Relaxed crystal structures

Sr4SeS3 (C2/m), relaxed in r2SCAN:
{"group": "C2/m", "cell": {"a": 14.307, "b": 4.313, "c": 7.475, "beta": 100.03}, "sites": [["Sr", "4i", 0.1255, 0, 0.3804], ["Sr", "4i", 0.3714, 0, 0.129], ["Se", "2a", 0, 0, 0], ["S", "2d", 0, 0.5, 0.5], ["S", "4i", 0.2512, 0, 0.749]]}

Cd4SeS3 (Pmn21), relaxed in r2SCAN:
{"group": "Pmn2_1", "cell": {"a": 8.414, "b": 7.287, "c": 6.843}, "sites": [["Cd", "2a", 0, 0.1632, 0], ["Cd", "2a", 0, 0.8218, 0.484], ["Cd", "4b", 0.2438, 0.6624, 0.9832], ["Se", "2a", 0, 0.165, 0.6115], ["S", "2a", 0, 0.8296, 0.1114], ["S", "4b", 0.2491, 0.3342, 0.1105]]}

Hg3SeS2 (Cc), relaxed in r2SCAN:
{"group": "Cc", "cell": {"a": 7.362, "b": 12.759, "c": 7.36, "beta": 109.46}, "sites": [["Hg", "4a", 0, 0.0824, 0], ["Hg", "4a", 0.0129, 0.2441, 0.5028], ["Hg", "4a", 0.0142, 0.4096, 0.0137], ["Se", "4a", 0.3844, 0.0844, 0.1296], ["S", "4a", 0.3834, 0.2531, 0.6314], ["S", "4a", 0.3839, 0.4171, 0.1299]]}

Hg3SeS2 (Imm2), relaxed in r2SCAN:
{"group": "Imm2", "cell": {"a": 4.248, "b": 12.757, "c": 6.014}, "sites": [["Hg", "2b", 0, 0.5, 0.236], ["Hg", "4d", 0, 0.172, 0.2585], ["Se", "2a", 0, 0, 0.0035], ["S", "4d", 0, 0.3322, 0.0003]]}

Cd3SeS2 (Imm2), relaxed in r2SCAN:
{"group": "Imm2", "cell": {"a": 4.215, "b": 12.651, "c": 5.958}, "sites": [["Cd", "2b", 0, 0.5, 0.236], ["Cd", "4d", 0, 0.1718, 0.2584], ["Se", "2a", 0, 0, 0.0029], ["S", "4d", 0, 0.3321, 0.0003]]}
